Relaxed structures: C2/c Y2SiO5(10-1) on P3121 Te(10-10)

2 cells of Y2SiO5(10-1) on 6 of Te(10-10), with [101] along [0001]; the film is strained by −0.1% and −4.7% in the plane and +1.9% along its normal. The learned potential PET-MAD placed the film on the substrate, for up to three pairs of terminations. DFT then relaxed up to 6 Å on each side of the interface, with the rest of the substrate held and the rest of the film rigid, and the same atoms of each slab alone.

The interface (160 O, 32 Si, 108 Te and 64 Y atoms), relaxed in r2SCAN+rVV10:
364
Lattice="0 11.9007 0 -13.3997 0 0 0 0 57.6" pbc="T T F"
Te -10.651 5.838 7.1
Te -6.184 5.838 7.1
Te -1.718 5.838 7.1
Te -10.651 11.788 7.1
Te -6.184 11.788 7.1
Te -1.718 11.788 7.1
Te -12.331 1.902 8.013
Te -7.864 1.902 8.013
Te -3.398 1.902 8.013
Te -12.331 7.852 8.013
Te -7.864 7.852 8.013
Te -3.398 7.852 8.013
Te -10.583 3.876 9.125
Te -6.116 3.876 9.125
Te -1.65 3.876 9.125
Te -10.583 9.826 9.125
Te -6.116 9.826 9.125
Te -1.65 9.826 9.125
Te -12.827 5.936 11.021
Te -8.36 5.936 11.021
Te -3.894 5.936 11.021
Te -12.827 11.886 11.021
Te -8.36 11.886 11.021
Te -3.894 11.886 11.021
Te -10.118 1.983 12.034
Te -5.651 1.983 12.034
Te -1.185 1.983 12.034
Te -10.118 7.934 12.034
Te -5.651 7.934 12.034
Te -1.185 7.934 12.034
Te -12.807 3.967 13.06
Te -8.341 3.967 13.06
Te -3.874 3.967 13.06
Te -12.807 9.917 13.06
Te -8.341 9.917 13.06
Te -3.874 9.917 13.06
Te -10.574 0 14.876
Te -6.107 0 14.876
Te -1.641 0 14.876
Te -10.574 5.95 14.876
Te -6.107 5.95 14.876
Te -1.641 5.95 14.876
Te -12.351 1.983 15.902
Te -7.885 1.983 15.902
Te -3.418 1.983 15.902
Te -12.351 7.934 15.902
Te -7.885 7.934 15.902
Te -3.418 7.934 15.902
Te -10.574 3.967 16.928
Te -6.107 3.967 16.928
Te -1.641 3.967 16.928
Te -10.574 9.917 16.928
Te -6.107 9.917 16.928
Te -1.641 9.917 16.928
Te -12.807 0 18.744
Te -8.341 0 18.744
Te -3.874 0 18.744
Te -12.807 5.95 18.744
Te -8.341 5.95 18.744
Te -3.874 5.95 18.744
Te -10.118 1.983 19.77
Te -5.651 1.983 19.77
Te -1.185 1.983 19.77
Te -10.118 7.934 19.77
Te -5.651 7.934 19.77
Te -1.185 7.934 19.77
Te -12.807 3.967 20.797
Te -8.341 3.967 20.797
Te -3.874 3.967 20.797
Te -12.807 9.917 20.797
Te -8.341 9.917 20.797
Te -3.874 9.917 20.797
Te -10.574 0 22.612
Te -6.107 0 22.612
Te -1.641 0 22.612
Te -10.574 5.95 22.612
Te -6.107 5.95 22.612
Te -1.641 5.95 22.612
Te -12.351 1.983 23.639
Te -7.885 1.983 23.639
Te -3.418 1.983 23.639
Te -12.351 7.934 23.639
Te -7.885 7.934 23.639
Te -3.418 7.934 23.639
Te -10.528 3.931 24.643
Te -1.64 3.984 24.626
Te -6.076 9.917 24.599
Te -6.129 3.979 24.677
Te -10.582 9.928 24.671
Te -1.615 9.925 24.701
Te -12.682 6.01 26.421
Te -3.877 5.983 26.385
Te -8.412 5.985 26.529
Te -12.872 11.861 26.471
Te -3.874 0.087 26.601
Te -8.242 11.878 26.608
Te -10.081 2.015 27.36
Te -1.086 2.034 27.516
Te -10.2 7.949 27.452
Te -5.602 7.949 27.45
Te -1.104 8.003 27.456
Te -5.729 2.073 27.567
Te -12.474 3.914 28.314
Te -3.654 9.822 28.351
Te -4.047 4.105 28.524
Te -8.52 4.077 28.632
Te -8.348 9.825 28.576
Te -12.946 10.079 28.698
O -12.142 0.111 29.925
O -1.036 5.893 30.045
O -7.738 5.987 29.972
O -5.516 11.808 30.046
O -2.967 0.953 30.487
O -3.535 6.987 30.457
Y -7.393 0.863 30.559
Y -0.777 0.861 30.588
O -9.603 0.994 30.56
Y -12.508 6.733 30.571
Y -5.716 6.76 30.573
O -10.296 6.872 30.569
Si -11.043 0.429 31.083
Si -4.389 0.377 31.088
Si -8.846 6.353 31.117
Si -2.155 6.354 31.092
O -12.342 8.722 31.225
O -7.589 2.812 31.285
O -0.929 2.779 31.307
O -5.604 8.688 31.298
Y -9.771 3.028 31.828
Y -3.102 3.027 31.815
Y -10.145 8.972 31.793
Y -3.437 8.987 31.813
O -11.645 1.703 31.905
O -4.965 1.693 31.88
O -1.588 7.631 31.948
O -8.276 7.657 31.902
O -2.582 5.178 32.131
O -10.788 11.092 32.093
O -9.112 5.144 32.152
O -4.01 11.121 32.162
O -7.337 0.48 32.735
O -12.583 6.435 32.744
O -5.887 6.405 32.748
O -0.62 0.48 32.757
O -11.503 4.037 33.091
O -4.817 3.996 33.144
O -8.425 9.975 33.095
O -1.692 9.977 33.097
Y -13.296 2.585 33.244
Y -6.593 2.571 33.25
Y -13.336 8.528 33.235
Y -6.62 8.523 33.232
O -11.04 8.806 33.734
O -8.887 2.853 33.764
O -2.191 2.864 33.758
Si -12.194 5.306 33.819
Si -5.499 5.29 33.837
O -4.327 8.809 33.76
Si -7.727 11.25 33.808
Si -1.017 11.252 33.828
Y -9.114 5.004 34.415
Y -2.423 5.009 34.397
Y -10.803 10.954 34.386
Y -4.104 10.957 34.407
O -0.145 4.727 34.525
O -13.068 10.674 34.542
O -6.38 10.674 34.527
O -6.851 4.728 34.554
O -11.185 5.808 34.98
O -4.485 5.803 34.99
O -8.742 11.757 34.965
O -2.034 11.752 34.984
O -11.244 1.127 35.095
O -4.546 1.134 35.092
O -8.679 7.085 35.099
O -1.976 7.08 35.101
O -6.9 2.163 35.606
O -0.197 2.169 35.603
O -13.023 8.117 35.598
O -6.322 8.117 35.603
Y -9.165 1.909 35.714
Y -2.466 1.918 35.708
Y -10.755 7.87 35.706
Y -4.055 7.865 35.709
Si -12.24 1.589 36.293
Si -5.54 1.589 36.293
Si -7.678 7.54 36.295
Si -0.978 7.54 36.295
O -8.938 4.047 36.408
O -2.238 4.047 36.408
O -10.979 9.997 36.409
O -4.279 9.997 36.409
Y -13.355 4.294 36.882
Y -6.655 4.294 36.882
Y -13.262 10.242 36.882
Y -6.562 10.242 36.882
O -11.565 2.871 37.016
O -4.865 2.871 37.016
O -8.351 8.821 37.022
O -1.651 8.821 37.022
O -12.594 0.438 37.35
O -5.894 0.438 37.35
O -7.322 6.387 37.35
O -0.622 6.387 37.35
O -9.247 1.647 37.934
O -2.547 1.647 37.934
O -10.67 7.596 37.934
O -3.97 7.596 37.934
O -11.703 5.163 38.265
O -5.003 5.163 38.265
O -8.213 11.115 38.264
O -1.514 11.115 38.264
Y -9.912 3.742 38.401
Y -3.212 3.742 38.401
Y -10.004 9.69 38.402
Y -3.304 9.69 38.402
O -7.631 3.988 38.875
O -0.931 3.988 38.875
O -12.287 9.938 38.876
O -5.587 9.938 38.876
Si -8.889 0.495 38.99
Si -2.189 0.495 38.99
Si -11.03 6.445 38.99
Si -4.33 6.445 38.99
Y -12.513 0.142 39.6
Y -5.813 0.142 39.6
Y -7.406 6.092 39.599
Y -0.706 6.092 39.599
O -9.691 5.842 39.702
O -2.991 5.842 39.702
O -10.228 11.793 39.7
O -3.528 11.793 39.7
O -7.881 0.949 40.175
O -1.181 0.949 40.175
O -12.04 6.9 40.172
O -5.34 6.9 40.172
O -12.037 2.202 40.273
O -5.337 2.202 40.273
O -7.883 8.152 40.268
O -1.183 8.152 40.268
O -9.687 3.258 40.748
O -2.987 3.258 40.748
O -10.231 9.207 40.745
O -3.531 9.207 40.745
Y -7.405 3.008 40.846
Y -0.705 3.008 40.846
Y -12.514 8.959 40.846
Y -5.814 8.959 40.846
Si -11.028 2.656 41.458
Si -4.328 2.656 41.458
Si -8.89 8.606 41.455
Si -2.19 8.606 41.455
O -7.629 5.113 41.571
O -0.929 5.113 41.571
O -12.288 11.064 41.571
O -5.588 11.064 41.571
Y -9.912 5.359 42.044
Y -3.212 5.359 42.044
Y -10.005 11.31 42.044
Y -3.305 11.31 42.044
O -11.701 3.937 42.184
O -5.001 3.937 42.184
O -8.215 9.888 42.178
O -1.515 9.888 42.178
O -10.672 1.504 42.512
O -3.972 1.504 42.512
O -9.244 7.455 42.512
O -2.544 7.455 42.512
O -7.32 2.712 43.096
O -0.621 2.712 43.096
O -12.597 8.664 43.096
O -5.897 8.664 43.096
O -8.354 0.279 43.427
O -1.654 0.279 43.427
O -11.563 6.231 43.427
O -4.864 6.231 43.427
Y -13.354 4.807 43.564
Y -6.654 4.807 43.564
Y -13.262 10.759 43.564
Y -6.562 10.759 43.564
O -8.937 5.054 44.038
O -2.237 5.054 44.038
O -10.981 11.005 44.037
O -4.281 11.005 44.037
Si -7.68 1.561 44.152
Si -0.98 1.561 44.152
Si -12.238 7.512 44.152
Si -5.539 7.512 44.152
Y -10.755 1.208 44.761
Y -4.056 1.208 44.761
Y -9.163 7.159 44.762
Y -2.463 7.159 44.762
O -13.041 0.958 44.864
O -6.341 0.958 44.864
O -6.878 6.909 44.863
O -0.178 6.909 44.863
O -8.677 2.012 45.351
O -1.977 2.012 45.351
O -11.245 7.961 45.355
O -4.545 7.961 45.355
O -11.178 3.276 45.468
O -4.479 3.276 45.468
O -8.745 9.225 45.478
O -2.045 9.225 45.478
O -6.842 4.366 45.901
O -0.142 4.366 45.901
O -13.079 10.316 45.902
O -6.379 10.316 45.902
Y -9.113 4.077 46.081
Y -2.413 4.077 46.081
Y -10.808 10.026 46.083
Y -4.108 10.026 46.083
Si -12.195 3.794 46.614
Si -5.496 3.794 46.614
Si -7.724 9.745 46.618
Si -1.024 9.745 46.618
O -11.058 0.275 46.709
O -4.358 0.275 46.709
O -8.859 6.226 46.709
O -2.159 6.226 46.709
Y -13.379 0.573 47.215
Y -6.679 0.573 47.215
Y -13.234 6.527 47.213
Y -6.534 6.527 47.213
O -11.479 5.064 47.316
O -4.779 5.064 47.316
O -8.436 11.017 47.321
O -1.736 11.017 47.321
O -12.621 2.683 47.691
O -5.921 2.683 47.691
O -7.295 8.634 47.695
O -0.595 8.634 47.695
O -9.204 3.929 48.375
O -2.504 3.929 48.375
O -10.704 9.88 48.378
O -4.004 9.88 48.378
O -8.341 1.444 48.549
O -1.642 1.444 48.549
O -11.569 7.395 48.541
O -4.869 7.395 48.541
Y -10.199 0.128 48.651
Y -3.499 0.128 48.651
Y -9.716 6.076 48.651
Y -3.016 6.076 48.651
O -12.367 0.385 49.164
O -5.667 0.385 49.164
O -7.548 6.334 49.162
O -0.848 6.334 49.162
Si -8.876 2.725 49.43
Si -2.176 2.725 49.43
Si -11.039 8.674 49.428
Si -4.34 8.674 49.428
Y -12.524 2.332 49.837
Y -5.824 2.332 49.837
Y -7.395 8.278 49.84
Y -0.695 8.278 49.84
O -10.321 2.167 49.999
O -3.621 2.167 49.999
O -9.598 8.112 50.002
O -2.898 8.112 50.002
O -7.742 3.092 50.505
O -1.042 3.092 50.505
O -12.175 9.037 50.502
O -5.475 9.037 50.502

The strained slab of C2/c Y2SiO5(10-1) alone (160 O, 32 Si and 64 Y atoms), relaxed in r2SCAN+rVV10:
256
Lattice="0 11.9007 0 -13.3997 0 0 0 0 33.6" pbc="T T F"
O -12.163 0.038 6.526
O -5.463 0.039 6.526
O -7.712 5.985 6.524
O -1.012 5.985 6.524
O -9.584 0.951 7.03
O -2.884 0.951 7.031
O -10.292 6.896 7.033
O -3.592 6.896 7.033
Y -7.378 0.802 7.19
Y -0.678 0.802 7.19
Y -12.499 6.753 7.191
Y -5.799 6.753 7.191
Si -11.024 0.387 7.604
Si -4.324 0.386 7.604
Si -8.848 6.335 7.603
Si -2.148 6.335 7.603
O -7.526 2.736 7.888
O -0.826 2.736 7.889
O -12.345 8.688 7.888
O -5.645 8.688 7.888
Y -9.7 2.981 8.396
Y -3 2.98 8.396
Y -10.172 8.929 8.395
Y -3.472 8.929 8.395
O -11.555 1.657 8.503
O -4.855 1.656 8.504
O -8.313 7.611 8.493
O -1.613 7.61 8.493
O -9.177 5.125 8.648
O -2.477 5.125 8.648
O -10.688 11.074 8.643
O -3.988 11.074 8.643
O -7.294 0.436 9.337
O -0.594 0.436 9.338
O -12.581 6.388 9.339
O -5.882 6.389 9.339
O -11.455 3.996 9.704
O -4.756 3.996 9.703
O -8.418 9.944 9.711
O -1.717 9.944 9.71
Y -13.216 2.533 9.836
Y -6.516 2.533 9.836
Y -13.354 8.484 9.836
Y -6.654 8.485 9.836
O -8.83 2.845 10.335
O -2.131 2.845 10.336
O -11.041 8.795 10.335
O -4.341 8.795 10.335
Si -12.156 5.27 10.412
Si -5.456 5.27 10.412
Si -7.715 11.22 10.414
Si -1.015 11.22 10.413
Y -9.074 4.995 10.946
Y -2.374 4.995 10.946
Y -10.793 10.945 10.945
Y -4.093 10.945 10.944
O -6.804 4.7 11.129
O -0.104 4.7 11.129
O -13.064 10.651 11.127
O -6.364 10.651 11.127
O -11.135 5.797 11.551
O -4.435 5.796 11.551
O -8.734 11.747 11.554
O -2.034 11.747 11.553
O -11.233 1.124 11.656
O -4.533 1.124 11.656
O -8.636 7.076 11.659
O -1.936 7.076 11.659
O -6.879 2.148 12.189
O -0.179 2.148 12.189
O -12.991 8.1 12.191
O -6.291 8.1 12.191
Y -9.146 1.909 12.284
Y -2.446 1.909 12.284
Y -10.724 7.859 12.284
Y -4.025 7.859 12.284
Si -12.215 1.576 12.868
Si -5.515 1.576 12.868
Si -7.653 7.527 12.871
Si -0.953 7.527 12.871
O -8.913 4.034 12.984
O -2.214 4.034 12.984
O -10.954 9.984 12.984
O -4.254 9.984 12.984
Y -13.33 4.281 13.457
Y -6.63 4.281 13.457
Y -13.237 10.23 13.458
Y -6.537 10.23 13.458
O -11.54 2.859 13.591
O -4.84 2.859 13.591
O -8.326 8.808 13.597
O -1.626 8.808 13.597
O -12.569 0.425 13.926
O -5.869 0.425 13.926
O -7.297 6.375 13.926
O -0.597 6.375 13.926
O -9.223 1.634 14.509
O -2.523 1.634 14.509
O -10.646 7.583 14.509
O -3.946 7.583 14.509
O -11.679 5.15 14.84
O -4.979 5.15 14.84
O -8.189 11.102 14.84
O -1.489 11.102 14.84
Y -9.888 3.73 14.977
Y -3.188 3.73 14.977
Y -9.98 9.678 14.977
Y -3.28 9.678 14.977
O -7.606 3.975 15.451
O -0.906 3.975 15.451
O -12.262 9.925 15.451
O -5.562 9.925 15.451
Si -8.864 0.482 15.565
Si -2.164 0.482 15.565
Si -11.005 6.432 15.565
Si -4.305 6.432 15.565
Y -12.488 0.129 16.176
Y -5.788 0.129 16.176
Y -7.381 6.079 16.175
Y -0.681 6.079 16.175
O -9.666 5.829 16.278
O -2.967 5.829 16.278
O -10.203 11.78 16.276
O -3.503 11.78 16.276
O -12.015 6.887 16.748
O -5.316 6.887 16.748
O -7.856 0.936 16.751
O -1.156 0.936 16.751
O -12.012 2.189 16.849
O -5.312 2.189 16.849
O -7.858 8.139 16.844
O -1.159 8.139 16.844
O -9.662 3.245 17.323
O -2.963 3.245 17.323
O -10.207 9.194 17.321
O -3.507 9.194 17.321
Y -7.38 2.996 17.422
Y -0.681 2.996 17.422
Y -12.489 8.947 17.422
Y -5.79 8.947 17.422
Si -11.003 2.644 18.033
Si -4.303 2.644 18.033
Si -8.865 8.593 18.03
Si -2.166 8.593 18.03
O -7.604 5.101 18.146
O -0.904 5.101 18.146
O -12.263 11.051 18.146
O -5.564 11.051 18.146
Y -9.887 5.346 18.62
Y -3.187 5.346 18.62
Y -9.98 11.298 18.62
Y -3.28 11.298 18.62
O -11.676 3.924 18.759
O -4.976 3.924 18.759
O -8.19 9.876 18.753
O -1.49 9.876 18.753
O -10.647 1.491 19.088
O -3.947 1.491 19.088
O -9.219 7.442 19.088
O -2.519 7.442 19.088
O -7.296 2.699 19.672
O -0.596 2.699 19.672
O -12.572 8.651 19.672
O -5.873 8.651 19.672
O -8.329 0.266 20.002
O -1.629 0.266 20.002
O -11.539 6.218 20.002
O -4.839 6.218 20.002
Y -13.33 4.794 20.139
Y -6.63 4.794 20.139
Y -13.238 10.746 20.139
Y -6.538 10.746 20.139
O -8.912 5.041 20.613
O -2.212 5.041 20.613
O -10.956 10.992 20.613
O -4.256 10.992 20.613
Si -7.655 1.548 20.727
Si -0.955 1.548 20.727
Si -12.214 7.499 20.727
Si -5.514 7.499 20.727
Y -10.731 1.195 21.337
Y -4.031 1.195 21.337
Y -9.139 7.146 21.338
Y -2.439 7.146 21.338
O -13.016 0.945 21.44
O -6.317 0.945 21.44
O -6.853 6.896 21.438
O -0.153 6.896 21.438
O -8.652 1.999 21.927
O -1.952 1.999 21.927
O -11.22 7.948 21.931
O -4.521 7.948 21.931
O -11.154 3.263 22.044
O -4.454 3.263 22.044
O -8.72 9.212 22.053
O -2.02 9.212 22.053
O -6.818 4.353 22.476
O -0.118 4.353 22.476
O -13.054 10.303 22.477
O -6.354 10.303 22.477
Y -9.088 4.064 22.656
Y -2.389 4.064 22.656
Y -10.783 10.013 22.658
Y -4.083 10.013 22.658
Si -12.171 3.781 23.189
Si -5.471 3.781 23.189
Si -7.699 9.733 23.194
Si -0.999 9.733 23.194
O -11.033 0.262 23.285
O -4.333 0.262 23.285
O -8.834 6.213 23.285
O -2.135 6.213 23.285
Y -13.355 0.56 23.79
Y -6.655 0.56 23.79
Y -13.21 6.514 23.788
Y -6.51 6.514 23.788
O -11.454 5.051 23.892
O -4.755 5.051 23.892
O -8.412 11.004 23.897
O -1.712 11.004 23.897
O -12.596 2.67 24.267
O -5.896 2.67 24.267
O -7.271 8.622 24.27
O -0.571 8.622 24.27
O -9.18 3.916 24.95
O -2.48 3.916 24.95
O -10.679 9.867 24.953
O -3.979 9.867 24.953
O -8.317 1.432 25.125
O -1.617 1.432 25.125
O -11.544 7.382 25.117
O -4.845 7.382 25.117
Y -10.174 0.116 25.226
Y -3.475 0.116 25.226
Y -9.691 6.063 25.227
Y -2.991 6.063 25.227
O -12.342 0.372 25.74
O -5.643 0.372 25.74
O -7.524 6.321 25.738
O -0.824 6.321 25.738
Si -8.851 2.712 26.006
Si -2.152 2.712 26.006
Si -11.015 8.661 26.004
Si -4.315 8.661 26.004
Y -12.499 2.319 26.412
Y -5.8 2.319 26.412
Y -7.37 8.266 26.415
Y -0.67 8.266 26.415
O -10.296 2.154 26.575
O -3.596 2.154 26.575
O -9.573 8.099 26.577
O -2.873 8.099 26.577
O -7.717 3.08 27.08
O -1.017 3.08 27.08
O -12.151 9.024 27.078
O -5.451 9.024 27.078

The strained slab of C2/c Y2SiO5(10-1) alone (160 O, 32 Si and 64 Y atoms), relaxed in r2SCAN+rVV10:
256
Lattice="0 11.9007 0 -13.3997 0 0 0 0 33.6" pbc="T T F"
O -11.162 3.068 6.79
O -4.461 3.069 6.787
O -8.314 9.018 6.79
O -1.613 9.018 6.792
O -9.794 5.459 6.88
O -3.087 5.456 6.883
O -9.684 11.409 6.879
O -2.986 11.407 6.88
Y -9.852 1.536 7.551
Y -3.153 1.536 7.552
Si -10.744 4.381 7.622
Si -4.042 4.381 7.621
Y -9.625 7.486 7.552
Y -2.923 7.486 7.553
Si -8.734 10.332 7.622
Si -2.034 10.332 7.622
O -7.749 2.043 7.723
O -1.051 2.044 7.723
O -11.728 7.993 7.724
O -5.026 7.993 7.723
Y -7.444 4.07 8.312
Y -0.747 4.072 8.311
Y -12.034 10.02 8.312
Y -5.332 10.021 8.311
O -12.061 5.008 8.383
O -5.36 5.01 8.379
O -7.417 10.959 8.383
O -0.718 10.961 8.383
O -9.715 3.772 8.784
O -3.018 3.769 8.785
O -9.763 9.722 8.783
O -3.062 9.721 8.784
O -11.679 0.295 9.019
O -4.979 0.296 9.02
O -7.798 6.246 9.02
O -1.098 6.247 9.021
Y -7.13 1.005 9.555
Y -0.43 1.007 9.555
Y -12.347 6.955 9.556
Y -5.647 6.956 9.555
O -9.372 1.145 9.815
O -2.672 1.144 9.816
O -10.105 7.094 9.816
O -3.405 7.095 9.816
O -7.332 3.146 10.299
O -0.633 3.146 10.299
O -12.145 9.096 10.299
O -5.445 9.096 10.298
Si -10.81 0.614 10.365
Si -4.11 0.614 10.366
Si -8.667 6.564 10.366
Si -1.967 6.565 10.367
Y -9.671 3.29 10.935
Y -2.971 3.289 10.936
Y -9.806 9.24 10.935
Y -3.106 9.24 10.935
O -11.496 1.905 11.047
O -4.796 1.905 11.049
O -7.981 7.856 11.049
O -1.282 7.855 11.05
O -8.856 5.357 11.379
O -2.157 5.357 11.38
O -10.62 11.308 11.378
O -3.921 11.307 11.378
O -7.115 0.718 11.902
O -0.415 0.718 11.903
O -12.36 6.67 11.903
O -5.66 6.67 11.903
O -11.326 4.246 12.262
O -4.626 4.246 12.262
O -8.151 10.196 12.261
O -1.451 10.196 12.261
Y -13.134 2.822 12.395
Y -6.434 2.822 12.395
Y -13.042 8.774 12.394
Y -6.342 8.774 12.394
O -8.717 3.069 12.869
O -2.017 3.069 12.869
O -10.761 9.02 12.868
O -4.061 9.02 12.868
Si -12.018 5.527 12.983
Si -5.318 5.527 12.983
Si -7.459 11.476 12.983
Si -0.76 11.476 12.983
Y -8.943 5.173 13.593
Y -2.243 5.173 13.593
Y -10.535 11.124 13.592
Y -3.835 11.124 13.592
O -13.357 4.923 13.693
O -6.658 4.923 13.693
O -12.821 10.873 13.695
O -6.121 10.873 13.695
O -8.47 0.031 14.165
O -1.77 0.031 14.165
O -11.01 5.981 14.168
O -4.31 5.981 14.168
O -11.013 1.283 14.261
O -4.313 1.283 14.261
O -8.466 7.234 14.266
O -1.766 7.234 14.266
O -13.361 2.338 14.738
O -6.661 2.338 14.738
O -12.817 8.29 14.741
O -6.117 8.29 14.741
Y -8.944 2.091 14.839
Y -2.244 2.091 14.839
Y -10.535 8.04 14.839
Y -3.835 8.04 14.839
Si -12.02 1.737 15.448
Si -5.32 1.737 15.448
Si -7.457 7.688 15.45
Si -0.758 7.688 15.45
O -8.718 4.195 15.564
O -2.018 4.195 15.564
O -10.758 10.145 15.564
O -4.059 10.145 15.564
Y -13.134 4.441 16.037
Y -6.434 4.441 16.037
Y -13.041 10.39 16.037
Y -6.342 10.39 16.037
O -11.345 3.019 16.171
O -4.645 3.019 16.171
O -8.131 8.969 16.177
O -1.431 8.969 16.177
O -12.374 0.586 16.505
O -5.674 0.586 16.505
O -7.101 6.535 16.505
O -0.402 6.535 16.505
O -9.027 1.795 17.089
O -2.327 1.795 17.089
O -10.45 7.744 17.089
O -3.75 7.744 17.089
O -11.483 5.311 17.42
O -4.783 5.311 17.42
O -7.993 11.263 17.42
O -1.293 11.263 17.42
Y -9.692 3.89 17.556
Y -2.992 3.89 17.556
Y -9.784 9.838 17.557
Y -3.084 9.838 17.557
O -7.411 4.136 18.03
O -0.711 4.136 18.03
O -12.066 10.085 18.031
O -5.367 10.085 18.031
Si -8.668 0.643 18.145
Si -1.968 0.643 18.145
Si -10.809 6.593 18.145
Si -4.11 6.593 18.145
Y -12.293 0.29 18.755
Y -5.593 0.29 18.755
Y -7.185 6.24 18.754
Y -0.485 6.24 18.754
O -10.008 0.04 18.856
O -3.308 0.04 18.856
O -9.471 5.99 18.857
O -2.771 5.99 18.857
O -7.66 1.097 19.331
O -0.96 1.097 19.331
O -11.82 7.048 19.327
O -5.12 7.048 19.327
O -11.816 2.35 19.428
O -5.116 2.35 19.428
O -7.663 8.3 19.424
O -0.963 8.3 19.424
O -9.467 3.406 19.903
O -2.767 3.406 19.903
O -10.011 9.355 19.9
O -3.311 9.355 19.9
Y -7.185 3.156 20.002
Y -0.485 3.156 20.002
Y -12.294 9.107 20.001
Y -5.594 9.107 20.001
Si -10.807 2.804 20.613
Si -4.107 2.804 20.613
Si -8.67 8.754 20.61
Si -1.97 8.754 20.61
O -7.408 5.261 20.726
O -0.709 5.261 20.726
O -12.068 11.212 20.726
O -5.368 11.212 20.726
Y -9.691 5.507 21.2
Y -2.992 5.507 21.2
Y -9.784 11.458 21.199
Y -3.085 11.458 21.199
O -11.481 4.085 21.339
O -4.781 4.085 21.339
O -7.995 10.036 21.333
O -1.295 10.036 21.333
O -10.461 1.665 21.691
O -3.761 1.665 21.691
O -9.013 7.616 21.692
O -2.313 7.616 21.692
O -7.257 2.97 22.208
O -0.557 2.97 22.208
O -12.216 8.923 22.208
O -5.516 8.923 22.208
O -8.146 0.479 22.544
O -1.447 0.479 22.544
O -11.333 6.428 22.536
O -4.633 6.428 22.536
Y -13.15 5.038 22.661
Y -6.45 5.038 22.661
Y -13.027 10.991 22.661
Y -6.327 10.991 22.661
Si -7.457 1.769 23.223
Si -0.757 1.769 23.223
Si -12.016 7.718 23.219
Si -5.316 7.718 23.219
O -8.795 5.19 23.294
O -2.095 5.19 23.294
O -10.684 11.134 23.294
O -3.984 11.134 23.294
O -12.723 1.239 23.779
O -6.023 1.239 23.779
O -6.752 7.191 23.777
O -0.052 7.191 23.777
Y -10.477 1.384 24.039
Y -3.777 1.384 24.039
Y -8.993 7.343 24.04
Y -2.293 7.343 24.04
O -8.327 2.092 24.567
O -1.627 2.092 24.567
O -11.148 8.035 24.565
O -4.448 8.035 24.565
O -13.107 4.555 24.813
O -6.407 4.555 24.813
O -13.078 10.508 24.811
O -6.378 10.508 24.811
O -10.766 3.328 25.227
O -4.066 3.328 25.227
O -8.713 9.282 25.245
O -2.014 9.282 25.245
Y -8.683 4.27 25.274
Y -1.983 4.27 25.274
Y -10.802 10.212 25.275
Y -4.103 10.212 25.275
O -11.094 0.344 25.873
O -4.394 0.344 25.873
O -8.376 6.3 25.873
O -1.676 6.3 25.873
Y -13.204 0.844 26.033
Y -6.504 0.844 26.033
Si -12.087 3.946 25.987
Si -5.387 3.946 25.987
Y -12.964 6.794 26.028
Y -6.264 6.794 26.028
Si -7.386 9.899 25.996
Si -0.686 9.899 25.996
O -13.047 2.873 26.724
O -6.347 2.873 26.724
O -13.114 8.824 26.717
O -6.414 8.824 26.717
O -11.674 5.261 26.821
O -4.974 5.261 26.821
O -7.782 11.21 26.842
O -1.082 11.21 26.842
